Relaxed structures from a DFT study of WCl5 adsorbed on β-Si3N4(0001) with 6.0 NH2 and 6.0 NH per nm²

They can include metastable forms and reference structures, such as a clean host or a free molecule. Learned potentials proposed many of the starting structures, and made any amorphous part.

A slab (Cl5H45N69Si45W, net moment 1 μB), relaxed in r2SCAN+rVV10 with the first 60 atoms held:
165
Lattice="13.1581 0 0 -6.5791 11.3953 0 0 0 30" pbc="T T F"
H 10.907 0.976 5
H 6.859 1.361 5
H 1.971 1.461 5
H 4.328 4.775 5
H 0.28 5.159 5
H 8.55 5.26 5
H -2.251 8.573 5
H 6.859 8.957 5
H 1.971 9.058 5
H 4.546 1.866 5.36
H -0.657 2.727 5.36
H 9.268 3.005 5.359
H -2.033 5.664 5.36
H 5.922 6.525 5.36
H 2.689 6.803 5.359
H 4.546 9.463 5.36
H -0.657 10.323 5.36
H -3.89 10.602 5.359
N 8.772 0 6.197
Si 10.487 0.212 6.197
Si 7.731 1.379 6.197
Si 1.52 2.207 6.197
N -0.203 2.392 6.197
N 4.609 2.426 6.197
N 8.752 2.779 6.197
N 2.193 3.798 6.197
Si 3.908 4.011 6.197
Si 1.152 5.177 6.197
Si 8.099 6.006 6.197
N -1.97 6.225 6.197
N 6.376 6.191 6.197
N 2.173 6.577 6.197
N -4.386 7.597 6.197
Si -2.672 7.809 6.197
Si 7.731 8.975 6.197
Si 1.52 9.804 6.197
N -0.203 9.989 6.197
N 4.609 10.023 6.197
N -4.406 10.375 6.197
N 4.386 0 7.649
N 10.985 1.02 7.649
N 1.97 1.372 7.649
N 6.782 1.406 7.649
Si 5.059 1.591 7.649
Si -1.152 2.42 7.649
Si 9.251 3.586 7.649
N -2.193 3.799 7.649
N 4.406 4.818 7.649
N 0.203 5.205 7.649
N 8.549 5.171 7.649
Si -1.52 5.389 7.649
Si 5.427 6.218 7.649
Si 2.672 7.384 7.649
N 4.386 7.597 7.649
N -2.173 8.617 7.649
N 1.97 8.969 7.649
N 6.782 9.003 7.649
Si 5.059 9.188 7.649
Si -1.152 10.017 7.649
Si -3.908 11.183 7.649
N 8.771 0 9.128
Si 10.49 0.201 9.101
Si 7.737 1.39 9.103
Si 1.503 2.209 9.1
N -0.22 2.393 9.091
N 4.624 2.417 9.104
N 8.756 2.792 9.094
N 2.197 3.799 9.132
Si 3.916 3.999 9.106
Si 1.156 5.184 9.102
Si 8.086 6.006 9.101
N -1.96 6.213 9.092
N 6.357 6.185 9.098
N 2.188 6.584 9.103
N -4.386 7.596 9.125
Si -2.664 7.797 9.101
Si 7.742 8.988 9.098
Si 1.508 9.804 9.105
N -0.217 9.989 9.094
N 4.614 10.009 9.094
N -4.396 10.39 9.091
N 1.953 1.381 10.55
Si -1.174 2.414 10.548
N 0.214 5.193 10.549
N -2.169 8.606 10.55
N 6.797 9.015 10.547
Si -3.904 11.207 10.547
N 4.393 0.008 10.648
N 10.988 1.002 10.552
N 6.799 1.419 10.561
Si 5.084 1.59 10.568
Si 9.237 3.599 10.559
N 10.954 3.801 10.642
N 4.411 4.796 10.582
N 8.522 5.173 10.553
Si -1.506 5.384 10.554
Si 5.419 6.21 10.56
Si 2.667 7.399 10.562
N 1.961 8.976 10.562
Si 5.079 9.186 10.552
Si -1.162 10.006 10.555
N 4.389 7.597 10.654
N -0.173 2.431 11.923
N 8.742 2.724 11.942
N -2.02 6.26 11.926
N 2.156 6.515 11.937
N -0.16 10.002 11.939
N 4.57 10.054 11.932
N -4.39 10.324 11.917
Si 10.482 0.232 12.021
Si 7.724 1.354 12.03
Si 1.511 2.191 12.018
N 4.573 2.448 11.973
Si 3.867 3.989 12.021
Si 1.121 5.153 12.031
Si 8.138 6.014 12.017
N 6.425 6.232 11.958
Si -2.68 7.833 12.016
Si 7.736 8.976 12.005
Si 1.532 9.81 12.023
N 2.181 3.788 12.197
N -4.387 7.607 12.161
N 2.203 11.39 12.172
H 9.491 2.7 12.633
H -0.512 3.101 12.614
H -2.445 5.632 12.61
H 6.144 6.99 12.586
H -3.65 10.298 12.617
H -0.495 10.681 12.624
H 4.17 1.804 12.655
H 4.253 9.414 12.654
H 2.399 6.998 12.794
H 5.45 5.163 13.171
N 10.916 1.123 13.428
N 6.723 1.225 13.425
N 2.014 1.314 13.4
N 0.103 5.077 13.408
N 8.739 5.194 13.402
H 3.99 5.8 13.389
N -2.261 8.732 13.426
N 6.745 8.93 13.407
H 1.687 0.363 13.488
N 4.487 4.907 13.466
H -0.59 5.799 13.534
N 2.025 8.965 13.462
H 11.886 1.344 13.593
H 6.085 1.976 13.64
H 8.405 4.254 13.552
H -1.292 8.96 13.59
H 6.112 9.692 13.592
H 1.389 8.277 13.843
H 2.328 9.569 14.215
H 10.432 0.885 14.281
H 7.217 0.952 14.265
H 1.949 1.816 14.273
H 0.574 4.852 14.274
H 8.632 5.722 14.259
H -2.725 8.444 14.275
H 7.186 8.598 14.252
Cl 5.47 6.884 15.498
Cl 3.781 2.625 15.567
Cl 6.725 3.833 15.56
W 4.595 4.751 15.708
Cl 2.431 5.634 15.673
Cl 4.684 4.854 17.978

A slab (Cl5H45N69Si45W, net moment 1 μB), relaxed in r2SCAN+rVV10 with the first 60 atoms held:
165
Lattice="13.1581 0 0 -6.5791 11.3953 0 0 0 30" pbc="T T F"
H 10.907 0.976 5
H 6.859 1.361 5
H 1.971 1.461 5
H 4.328 4.775 5
H 0.28 5.159 5
H 8.55 5.26 5
H -2.251 8.573 5
H 6.859 8.957 5
H 1.971 9.058 5
H 4.546 1.866 5.36
H -0.657 2.727 5.36
H 9.268 3.005 5.359
H -2.033 5.664 5.36
H 5.922 6.525 5.36
H 2.689 6.803 5.359
H 4.546 9.463 5.36
H -0.657 10.323 5.36
H -3.89 10.602 5.359
N 8.772 0 6.197
Si 10.487 0.212 6.197
Si 7.731 1.379 6.197
Si 1.52 2.207 6.197
N -0.203 2.392 6.197
N 4.609 2.426 6.197
N 8.752 2.779 6.197
N 2.193 3.798 6.197
Si 3.908 4.011 6.197
Si 1.152 5.177 6.197
Si 8.099 6.006 6.197
N -1.97 6.225 6.197
N 6.376 6.191 6.197
N 2.173 6.577 6.197
N -4.386 7.597 6.197
Si -2.672 7.809 6.197
Si 7.731 8.975 6.197
Si 1.52 9.804 6.197
N -0.203 9.989 6.197
N 4.609 10.023 6.197
N -4.406 10.375 6.197
N 4.386 0 7.649
N 10.985 1.02 7.649
N 1.97 1.372 7.649
N 6.782 1.406 7.649
Si 5.059 1.591 7.649
Si -1.152 2.42 7.649
Si 9.251 3.586 7.649
N -2.193 3.799 7.649
N 4.406 4.818 7.649
N 0.203 5.205 7.649
N 8.549 5.171 7.649
Si -1.52 5.389 7.649
Si 5.427 6.218 7.649
Si 2.672 7.384 7.649
N 4.386 7.597 7.649
N -2.173 8.617 7.649
N 1.97 8.969 7.649
N 6.782 9.003 7.649
Si 5.059 9.188 7.649
Si -1.152 10.017 7.649
Si -3.908 11.183 7.649
N 8.772 0 9.124
Si 10.492 0.2 9.105
Si 7.738 1.389 9.106
Si 1.506 2.209 9.105
N -0.219 2.392 9.094
N 4.617 2.413 9.094
N 8.76 2.792 9.094
N 2.193 3.799 9.127
Si 3.913 3.999 9.106
Si 1.158 5.189 9.106
Si 8.085 6.008 9.103
N -1.961 6.211 9.095
N 6.36 6.19 9.092
N 2.179 6.591 9.094
N -4.386 7.598 9.125
Si -2.665 7.798 9.106
Si 7.739 8.987 9.105
Si 1.506 9.806 9.106
N -0.219 9.988 9.094
N 4.617 10.01 9.093
N -4.399 10.39 9.094
N 4.387 0 10.645
N 10.991 1.001 10.554
N 1.954 1.379 10.556
N 6.796 1.42 10.556
Si 5.077 1.587 10.56
Si -1.164 2.405 10.56
Si 9.245 3.602 10.56
N -2.193 3.797 10.646
N 4.411 4.801 10.556
N 0.216 5.218 10.558
N 8.531 5.175 10.551
Si -1.504 5.385 10.562
Si 5.414 6.207 10.557
Si 2.665 7.403 10.559
N 4.385 7.597 10.641
N -2.167 8.599 10.557
N 1.951 8.974 10.556
N 6.795 9.018 10.555
Si 5.076 9.184 10.558
Si -1.162 10.004 10.562
Si -3.912 11.201 10.56
N -0.153 2.419 11.935
N 4.563 2.455 11.936
N 8.751 2.725 11.939
N 6.421 6.222 11.932
N -2.018 6.251 11.94
N 2.172 6.526 11.938
N -0.156 10.013 11.94
N 4.566 10.049 11.935
N -4.41 10.327 11.939
Si 10.479 0.225 12.024
Si 7.722 1.36 12.027
Si 1.54 2.21 12.025
Si 3.901 4.027 12.026
Si 1.145 5.162 12.024
Si 8.116 6.015 12.012
Si -2.681 7.826 12.027
Si 7.721 8.963 12.025
Si 1.539 9.806 12.026
N 8.774 0 12.167
N 2.195 3.801 12.18
N -4.386 7.602 12.168
H 4.163 1.823 12.629
H 9.505 2.684 12.624
H -0.503 3.077 12.63
H -2.429 5.622 12.629
H 2.92 6.494 12.629
H 6.08 6.89 12.622
H 4.164 9.42 12.629
H -3.66 10.287 12.629
H -0.494 10.685 12.629
N 10.918 1.119 13.423
N 6.725 1.276 13.429
N 2.102 1.383 13.43
N 4.34 4.928 13.43
N 0.147 5.091 13.433
N 8.671 5.179 13.412
N -2.252 8.724 13.434
N 6.727 8.88 13.431
N 2.107 8.987 13.433
H 8.319 4.239 13.526
H 1.786 0.437 13.585
H 11.892 1.315 13.594
H 6.065 2.026 13.575
H 5.318 5.128 13.582
H -0.516 5.839 13.579
H 1.783 8.047 13.605
H -1.276 8.932 13.588
H 6.067 9.624 13.602
H 10.421 0.896 14.275
H 7.227 1.072 14.284
H 2.08 1.925 14.283
H 3.89 4.631 14.285
H 0.642 4.87 14.286
H 8.594 5.71 14.271
H -2.7 8.413 14.286
H 7.203 8.602 14.278
H 2.097 9.543 14.277
Cl 10.936 3.708 15.523
Cl 6.938 3.705 16.004
Cl 9 1.27 16.437
W 9.068 3.602 16.736
Cl 9.07 5.925 16.974
Cl 9.271 3.333 18.944
